Relaxed structures from a DFT study of Cl on Se's site next to a vacancy of Se in WSe2 (P63/mmc); 2H polytype, at the measured lattice

They can include metastable forms, forms that only their symmetry keeps from distorting, and reference structures, such as a clean host or a free molecule. Many lattices were held, and may come from another functional. Learned potentials proposed many of the starting structures, and made any amorphous part.

A supercell with the defect (1 Cl, 78 Se and 40 W atoms, charge +1), relaxed in r2SCAN:
119
Lattice="6.564 -11.3692 0 3.282 0 12.96 -11.487 -8.5269 0" pbc="T T T"
Se -3.282 -18.948 1.57
Se -4.917 -16.104 1.575
Se -1.65 -16.105 1.57
Se -6.561 -13.267 1.572
Se -3.283 -13.273 1.573
Se -0.003 -13.265 1.568
Se 3.283 -13.264 1.569
Se -8.205 -10.424 1.569
Se -4.923 -10.427 1.569
Se -1.642 -10.426 1.57
Se 1.642 -10.423 1.57
Se 4.927 -10.42 1.571
Se -6.567 -7.58 1.568
Se -3.281 -7.582 1.57
Se 0.002 -7.581 1.571
Se 3.286 -7.579 1.572
Se -4.924 -4.739 1.567
Se -1.64 -4.738 1.57
Se 1.643 -4.738 1.571
Se 0.001 -1.895 1.57
W -4.921 -18 3.242
W -1.641 -18.001 3.239
W -6.561 -15.16 3.243
W -3.282 -15.159 3.248
W -0.002 -15.16 3.233
W -8.204 -12.318 3.24
W -4.922 -12.319 3.241
W -1.643 -12.319 3.239
W 1.642 -12.318 3.237
W 4.925 -12.317 3.238
W -9.844 -9.475 3.239
W -6.564 -9.476 3.237
W -3.282 -9.476 3.237
W 0 -9.476 3.238
W 3.284 -9.475 3.239
W -4.924 -6.634 3.235
W -1.64 -6.633 3.238
W 1.643 -6.633 3.24
W -3.282 -3.79 3.236
W 0.001 -3.791 3.239
Se -3.28 -18.951 4.908
Se -4.923 -16.109 4.914
Se -1.636 -16.108 4.907
Se -6.564 -13.265 4.91
Se -3.282 -13.262 4.912
Se 0.001 -13.266 4.903
Se 3.283 -13.265 4.906
Se -8.204 -10.423 4.908
Se -4.923 -10.421 4.907
Se -1.642 -10.422 4.907
Se 1.642 -10.423 4.907
Se 4.924 -10.423 4.909
Se -6.563 -7.581 4.905
Se -3.283 -7.58 4.905
Se 0 -7.581 4.907
Se 3.283 -7.582 4.91
Se -4.924 -4.738 4.901
Se -1.641 -4.738 4.906
Se 1.642 -4.739 4.909
Se 0.001 -1.896 4.908
Se -1.636 -17.962 8.042
Se -3.243 -15.18 8.042
Cl 0.009 -15.158 7.988
Se 3.257 -15.181 8.045
Se -1.601 -12.329 8.044
Se 1.612 -12.333 8.044
Se -4.909 -6.596 8.044
Se -4.906 -12.319 8.06
Se 4.918 -12.322 8.063
Se -6.553 -9.463 8.059
Se -3.266 -9.469 8.065
Se 0.007 -9.474 8.069
Se 3.279 -9.481 8.072
Se 6.566 -9.476 8.065
Se -1.631 -6.632 8.068
Se 1.651 -6.633 8.078
Se 4.936 -6.639 8.071
Se -0.002 -3.79 8.072
Se 3.287 -3.788 8.072
Se 1.645 -0.937 8.067
W -1.511 -16.036 9.669
W 1.527 -16.038 9.671
W 0.005 -13.402 9.669
W -3.236 -13.284 9.707
W 3.247 -13.288 9.711
W -4.906 -10.415 9.728
W -1.625 -10.436 9.73
W 1.632 -10.445 9.733
W 4.923 -10.428 9.736
W 8.222 -10.398 9.726
W -3.282 -7.563 9.729
W 0.004 -7.583 9.743
W 3.294 -7.588 9.744
W 6.598 -7.583 9.729
W -6.554 -7.536 9.706
W -1.66 -4.738 9.732
W 1.642 -4.734 9.742
W 4.94 -4.74 9.733
W 0 -1.891 9.735
W 3.292 -1.881 9.731
Se -1.586 -17.9 11.365
Se -3.162 -15.169 11.367
Se 3.177 -15.171 11.37
Se -1.572 -12.403 11.367
Se 1.58 -12.411 11.371
Se -4.884 -12.325 11.384
Se 4.898 -12.334 11.391
Se -3.272 -9.472 11.398
Se 0.004 -9.489 11.407
Se 3.278 -9.496 11.407
Se 6.579 -9.473 11.401
Se -6.549 -9.441 11.385
Se -1.647 -6.626 11.406
Se 1.651 -6.633 11.41
Se 4.956 -6.635 11.403
Se -4.959 -6.535 11.367
Se -0.016 -3.784 11.404
Se 3.297 -3.781 11.4
Se 1.653 -0.925 11.398

A supercell with the defect (1 Cl, 158 Se and 80 W atoms, charge +1), relaxed in r2SCAN:
239
Lattice="6.564 17.0538 0 6.564 -11.3692 -12.96 -6.564 11.3692 -12.96" pbc="T T T"
Se 1.64 0.948 -24.349
Se 1.64 6.633 -24.349
Se 3.28 9.476 -24.349
Se 4.921 12.318 -24.349
Se 6.563 15.16 -24.349
W 1.641 -0.947 -22.68
W 0 1.895 -22.68
W 3.282 1.895 -22.682
W 1.641 4.738 -22.681
W 3.282 7.58 -22.681
W 1.641 10.423 -22.678
W 4.923 10.422 -22.68
W 3.281 13.264 -22.678
W 6.564 13.265 -22.68
W 4.923 16.106 -22.68
Se 3.284 -1.895 -21.013
Se 1.642 0.948 -21.011
Se 0 3.79 -21.011
Se 3.283 3.79 -21.013
Se 1.642 6.632 -21.011
Se 4.924 6.631 -21.012
Se 0.001 9.474 -21.009
Se 3.283 9.473 -21.01
Se 6.565 9.474 -21.011
Se 1.645 12.315 -21.005
Se 4.924 12.316 -21.011
Se 8.205 12.317 -21.011
Se 3.283 15.159 -21.009
Se 6.565 15.16 -21.01
Se 4.923 18.001 -21.01
Se 3.289 -3.777 -17.862
Se 1.65 -0.945 -17.863
Se 4.927 -0.908 -17.879
Se 0.018 1.89 -17.862
Se 3.322 1.874 -17.879
Cl 6.571 1.895 -17.935
Se -1.634 4.733 -17.864
Se 1.657 4.729 -17.867
Se 4.963 4.719 -17.878
Se 8.174 4.718 -17.877
Se -3.286 7.575 -17.864
Se 0.004 7.574 -17.867
Se 3.293 7.57 -17.865
Se 6.567 7.575 -17.861
Se -1.642 10.42 -17.868
Se 1.643 10.418 -17.867
Se 4.927 10.418 -17.865
Se 8.208 10.423 -17.861
Se 0 13.264 -17.869
Se 3.283 13.264 -17.869
Se 6.569 13.265 -17.865
Se 1.642 16.107 -17.868
Se 4.929 16.107 -17.865
Se 3.289 18.948 -17.864
Se 1.641 21.791 -17.862
W 5.051 1.018 -16.251
W 4.927 -4.725 -16.195
W 3.299 -1.87 -16.197
W 6.569 -1.849 -16.214
W 1.674 0.947 -16.197
W 8.088 1.017 -16.25
W 6.568 3.649 -16.25
W 0.016 3.784 -16.196
W 3.326 3.768 -16.214
W -1.639 6.629 -16.198
W 1.653 6.624 -16.198
W 4.939 6.611 -16.197
W 8.192 6.609 -16.194
W -3.284 9.472 -16.198
W 0.001 9.471 -16.199
W 3.286 9.466 -16.197
W 6.567 9.47 -16.193
W 9.844 9.468 -16.191
W -1.642 12.316 -16.2
W 1.642 12.315 -16.2
W 4.925 12.316 -16.199
W 8.213 12.324 -16.194
W -0.001 15.16 -16.2
W 3.285 15.159 -16.199
W 6.572 15.162 -16.195
W 1.643 18.001 -16.197
W 4.936 18.001 -16.195
W -0.002 20.846 -16.191
W 3.287 20.842 -16.195
W 1.633 23.685 -16.192
Se 4.973 -0.847 -14.554
Se 8.166 -0.849 -14.554
Se 3.398 1.885 -14.554
Se 9.739 1.883 -14.551
Se 8.143 4.647 -14.551
Se 4.99 4.65 -14.555
Se 4.924 -6.628 -14.528
Se 3.295 -3.77 -14.526
Se 6.568 -3.756 -14.537
Se 1.656 -0.941 -14.524
Se 0.026 1.892 -14.527
Se -1.632 4.734 -14.529
Se 1.674 4.721 -14.538
Se -3.283 7.578 -14.528
Se 0.005 7.574 -14.531
Se 3.294 7.563 -14.527
Se 6.564 7.568 -14.522
Se 9.835 7.561 -14.524
Se -4.928 10.42 -14.53
Se -1.641 10.421 -14.531
Se 1.642 10.419 -14.531
Se 4.923 10.42 -14.528
Se 8.207 10.424 -14.525
Se -3.283 13.264 -14.53
Se 0 13.264 -14.531
Se 3.282 13.263 -14.531
Se 6.566 13.265 -14.528
Se -1.643 16.108 -14.53
Se 1.642 16.105 -14.53
Se 4.927 16.106 -14.528
Se 0 18.948 -14.526
Se 3.288 18.946 -14.528
Se 1.644 21.79 -14.524
Se -0.02 24.632 -14.524
Se 6.564 -7.579 -11.389
Se 4.924 -4.736 -11.389
Se 3.285 -1.892 -11.389
Se 6.564 -1.893 -11.387
Se 1.644 0.949 -11.389
Se 4.929 0.951 -11.385
Se 8.2 0.951 -11.385
Se 0.001 3.79 -11.389
Se 3.285 3.788 -11.388
Se 6.565 3.782 -11.386
Se 9.845 3.789 -11.389
Se -1.642 6.631 -11.39
Se 1.642 6.631 -11.39
Se 4.926 6.628 -11.39
Se 8.205 6.629 -11.389
Se 11.487 6.631 -11.389
Se -3.283 9.474 -11.39
Se 0.001 9.473 -11.392
Se 3.284 9.472 -11.392
Se 6.566 9.474 -11.39
Se 9.847 9.474 -11.39
Se -1.643 12.316 -11.393
Se 1.644 12.315 -11.395
Se 4.925 12.316 -11.391
Se 8.207 12.317 -11.39
Se -3.283 15.16 -11.391
Se 0 15.16 -11.394
Se 3.284 15.16 -11.393
Se 6.566 15.16 -11.391
Se -1.64 18.002 -11.39
Se 1.642 18.002 -11.391
Se 4.924 18.002 -11.39
Se 0.001 20.844 -11.39
Se 3.282 20.844 -11.39
Se 1.64 23.686 -11.389
W 4.923 -6.631 -9.72
W 3.283 -3.789 -9.72
W 6.564 -3.789 -9.719
W 1.642 -0.947 -9.721
W 4.925 -0.945 -9.718
W 0.001 1.895 -9.721
W 3.284 1.895 -9.718
W 6.565 1.895 -9.709
W -1.641 4.737 -9.721
W 1.642 4.737 -9.72
W 4.925 4.735 -9.718
W 8.204 4.735 -9.718
W -3.282 7.579 -9.721
W 0 7.579 -9.722
W 3.283 7.578 -9.722
W 6.565 7.579 -9.721
W 9.846 7.579 -9.72
W -1.64 10.421 -9.723
W 1.642 10.421 -9.724
W 4.924 10.421 -9.722
W 8.205 10.422 -9.721
W 0.001 13.264 -9.729
W 3.283 13.265 -9.724
W 6.565 13.265 -9.722
W -1.641 16.106 -9.722
W 1.643 16.106 -9.723
W 4.924 16.107 -9.722
W 0.001 18.949 -9.721
W 3.283 18.949 -9.721
W 1.641 21.791 -9.72
Se 4.922 -4.737 -8.05
Se 3.282 -1.895 -8.051
Se 1.64 0.947 -8.05
Se 0 3.79 -8.051
Se -1.641 6.632 -8.052
Se 1.641 6.633 -8.052
Se 4.924 6.633 -8.051
Se 8.205 6.632 -8.051
Se 0.001 9.473 -8.055
Se 3.282 9.474 -8.053
Se 6.565 9.475 -8.051
Se 9.846 9.475 -8.05
Se -1.639 12.318 -8.058
Se 1.641 12.317 -8.059
Se 4.923 12.317 -8.054
Se 8.205 12.317 -8.051
Se 0.002 15.156 -8.057
Se 3.284 15.159 -8.054
Se 6.564 15.159 -8.052
Se 1.642 18 -8.053
Se 4.923 18.001 -8.052
Se 3.283 20.844 -8.051
Se 4.922 0.947 -8.045
Se 3.282 3.79 -8.049
Se 6.564 3.791 -8.045
Se 1.635 -0.951 -4.905
Se -0.006 1.892 -4.904
Se 3.28 1.895 -4.909
Se -1.644 4.74 -4.901
Se 1.639 4.743 -4.905
Se 4.921 4.742 -4.907
Se 0.003 7.595 -4.907
Se 3.282 7.593 -4.904
Se 6.564 7.583 -4.903
Se 4.923 10.424 -4.901
Se 1.649 10.461 -4.918
Se 3.252 13.243 -4.917
Se 6.553 13.259 -4.9
Se 4.911 16.098 -4.905
Se 3.273 18.94 -4.9
W 3.245 15.135 -3.251
W 1.638 0.946 -3.239
W -0.001 3.791 -3.236
W 3.28 3.792 -3.239
W 1.642 6.645 -3.237
W 4.919 6.64 -3.235
W 3.275 9.497 -3.236
W 4.899 12.315 -3.234
W 6.553 15.153 -3.235
W 4.914 17.993 -3.234
Se -0.003 1.891 -1.569
Se 1.641 4.743 -1.57
Se 3.275 7.598 -1.567
Se 4.916 10.427 -1.561
Se 4.896 16.089 -1.575

A supercell with the defect (1 Cl, 159 Se and 80 W atoms, charge +1), relaxed in r2SCAN:
240
Lattice="6.564 17.0538 0 6.564 -11.3692 -12.96 -6.564 11.3692 -12.96" pbc="T T T"
Se 1.64 0.948 -24.351
Se 6.563 15.159 -24.351
Se 1.64 6.633 -24.348
Se 3.281 9.474 -24.349
Se 4.922 12.317 -24.35
W 1.64 -0.947 -22.682
W -0.001 1.895 -22.681
W 3.281 1.895 -22.682
W 1.641 4.737 -22.681
W 3.282 7.579 -22.679
W 1.64 10.422 -22.679
W 4.922 10.422 -22.68
W 3.282 13.264 -22.68
W 6.563 13.264 -22.681
W 4.923 16.106 -22.681
Se 3.281 -1.895 -21.013
Se 1.64 0.948 -21.013
Se -0.001 3.79 -21.012
Se 3.282 3.79 -21.013
Se 1.64 6.632 -21.011
Se 4.924 6.632 -21.01
Se -0.001 9.474 -21.01
Se 3.282 9.474 -21.01
Se 6.564 9.475 -21.011
Se 1.642 12.317 -21.01
Se 4.923 12.317 -21.011
Se 8.205 12.317 -21.012
Se 3.282 15.159 -21.011
Se 6.564 15.159 -21.013
Se 4.923 18.001 -21.011
Se 3.291 -3.784 -17.873
Se 4.923 -0.957 -17.872
Se 1.642 -0.948 -17.871
Se 0.01 1.898 -17.872
Se 3.274 1.898 -17.873
Se 6.56 1.893 -17.867
Se -1.639 4.737 -17.868
Se 1.641 4.737 -17.866
Se 4.92 4.737 -17.867
Se 8.204 4.736 -17.869
Se -3.282 7.579 -17.87
Se 0 7.579 -17.87
Se 3.282 7.58 -17.87
Se 6.564 7.58 -17.868
Se -1.641 10.422 -17.87
Se 1.64 10.422 -17.87
Se 4.923 10.423 -17.868
Se 8.207 10.426 -17.867
Se 0 13.264 -17.87
Se 3.282 13.264 -17.866
Se 6.558 13.27 -17.872
Se 1.643 16.104 -17.868
Se 4.926 16.096 -17.873
Se 3.287 18.946 -17.867
Se 1.642 21.79 -17.87
W 4.923 -4.735 -16.194
W 3.29 -1.899 -16.209
W 6.562 -1.895 -16.194
W 4.91 0.939 -16.2
W 8.203 0.946 -16.199
W 1.642 0.955 -16.209
W 0.002 3.787 -16.194
W 3.281 3.787 -16.194
W 6.561 3.789 -16.199
W -1.64 6.632 -16.2
W 1.641 6.633 -16.199
W 4.922 6.633 -16.199
W 8.205 6.632 -16.2
W -3.282 9.474 -16.2
W 0 9.474 -16.2
W 3.281 9.475 -16.199
W 6.564 9.477 -16.199
W 9.848 9.477 -16.199
W -1.641 12.317 -16.2
W 1.64 12.316 -16.199
W 4.924 12.318 -16.195
W 8.207 12.332 -16.201
W 0 15.158 -16.199
W 3.286 15.158 -16.195
W 6.559 15.155 -16.21
W 1.643 17.999 -16.199
W 4.938 17.993 -16.201
W 0.001 20.843 -16.2
W 3.285 20.843 -16.2
W 1.642 23.685 -16.2
Cl 1.642 -0.948 -14.634
Se 4.925 -6.634 -14.528
Se 3.282 -3.785 -14.527
Se 6.568 -3.791 -14.525
Se 4.919 -0.949 -14.527
Se 8.207 -0.947 -14.528
Se 0.005 1.891 -14.527
Se 3.278 1.89 -14.526
Se 6.559 1.892 -14.532
Se 9.845 1.895 -14.53
Se -1.642 4.738 -14.529
Se 1.641 4.74 -14.526
Se 4.924 4.738 -14.528
Se 8.205 4.736 -14.53
Se -3.282 7.579 -14.53
Se -0.001 7.58 -14.529
Se 3.282 7.58 -14.529
Se 6.565 7.58 -14.531
Se 9.846 7.58 -14.53
Se -4.923 10.422 -14.531
Se -1.641 10.422 -14.531
Se 1.639 10.421 -14.53
Se 4.923 10.42 -14.529
Se 8.206 10.428 -14.533
Se -3.283 13.263 -14.53
Se -0.001 13.264 -14.529
Se 3.279 13.262 -14.527
Se 6.566 13.269 -14.528
Se -1.642 16.106 -14.53
Se 1.64 16.106 -14.529
Se 4.929 16.104 -14.528
Se 0.001 18.948 -14.53
Se 3.288 18.945 -14.533
Se 1.642 21.79 -14.531
Se 0 24.633 -14.531
Se 6.563 -7.579 -11.39
Se 4.921 -4.737 -11.388
Se 3.277 -1.893 -11.386
Se 6.562 -1.895 -11.387
Se 1.639 0.944 -11.386
Se 4.921 0.948 -11.387
Se 8.205 0.948 -11.388
Se -0.001 3.79 -11.389
Se 3.281 3.789 -11.388
Se 6.563 3.79 -11.388
Se 9.846 3.79 -11.39
Se -1.642 6.632 -11.391
Se 1.641 6.632 -11.389
Se 4.923 6.632 -11.388
Se 8.205 6.632 -11.389
Se 11.486 6.632 -11.39
Se -3.282 9.475 -11.391
Se 0 9.475 -11.39
Se 3.282 9.474 -11.39
Se 6.563 9.474 -11.389
Se 9.844 9.474 -11.389
Se -1.641 12.317 -11.39
Se 1.641 12.316 -11.39
Se 4.922 12.316 -11.389
Se 8.203 12.316 -11.387
Se -3.282 15.16 -11.39
Se -0.001 15.159 -11.39
Se 3.28 15.159 -11.389
Se 6.564 15.161 -11.387
Se -1.641 18.001 -11.39
Se 1.64 18.001 -11.389
Se 4.92 18.001 -11.388
Se 0 20.844 -11.39
Se 3.281 20.844 -11.39
Se 1.64 23.685 -11.39
W 4.921 -6.632 -9.72
W 3.28 -3.79 -9.719
W 6.562 -3.79 -9.719
W 1.638 -0.947 -9.714
W 4.921 -0.947 -9.718
W -0.002 1.895 -9.72
W 3.28 1.895 -9.719
W 6.563 1.895 -9.719
W -1.643 4.737 -9.721
W 1.64 4.737 -9.72
W 4.922 4.737 -9.719
W 8.205 4.737 -9.72
W -3.283 7.58 -9.722
W -0.001 7.579 -9.722
W 3.282 7.58 -9.72
W 6.564 7.579 -9.719
W 9.845 7.58 -9.72
W -1.641 10.422 -9.722
W 1.641 10.421 -9.721
W 4.922 10.421 -9.719
W 8.203 10.421 -9.719
W 0 13.264 -9.721
W 3.281 13.264 -9.72
W 6.562 13.265 -9.719
W -1.641 16.106 -9.72
W 1.639 16.106 -9.72
W 4.921 16.106 -9.719
W -0.001 18.949 -9.72
W 3.28 18.95 -9.72
W 1.641 21.791 -9.721
Se 4.922 -4.737 -8.05
Se -0.002 3.79 -8.051
Se -1.642 6.632 -8.052
Se 1.639 6.633 -8.052
Se 8.205 6.632 -8.05
Se -0.001 9.474 -8.053
Se -1.642 12.317 -8.053
Se 1.64 12.316 -8.052
Se 4.921 12.316 -8.05
Se -0.001 15.158 -8.05
Se 3.28 15.159 -8.05
Se 1.639 18.001 -8.051
Se 4.92 18.002 -8.05
Se 3.281 20.845 -8.05
Se 3.281 -1.895 -8.048
Se 1.638 0.949 -8.048
Se 4.922 0.948 -8.05
Se 3.281 3.79 -8.05
Se 6.564 3.79 -8.05
Se 4.923 6.632 -8.05
Se 3.281 9.474 -8.05
Se 6.563 9.474 -8.049
Se 9.845 9.475 -8.05
Se 8.203 12.316 -8.05
Se 6.56 15.159 -8.048
Se 1.641 -0.947 -4.91
Se 0 1.895 -4.91
Se 3.281 1.894 -4.91
Se -1.639 4.739 -4.908
Se 1.641 4.737 -4.909
Se 4.923 4.737 -4.91
Se 0.001 7.579 -4.907
Se 3.283 7.579 -4.909
Se 6.565 7.579 -4.909
Se 1.64 10.42 -4.907
Se 4.923 10.421 -4.909
Se 3.281 13.263 -4.909
Se 6.564 13.264 -4.909
Se 4.923 16.106 -4.909
Se 3.282 18.949 -4.909
W 1.641 0.948 -3.24
W 0.001 3.79 -3.239
W 3.282 3.789 -3.24
W 1.642 6.632 -3.238
W 4.924 6.631 -3.24
W 3.282 9.473 -3.239
W 4.922 12.316 -3.24
W 3.281 15.158 -3.24
W 6.564 15.159 -3.24
W 4.923 18.002 -3.24
Se 0 1.894 -1.57
Se 1.642 4.736 -1.569
Se 3.284 7.579 -1.569
Se 4.924 10.422 -1.57
Se 4.923 16.106 -1.571
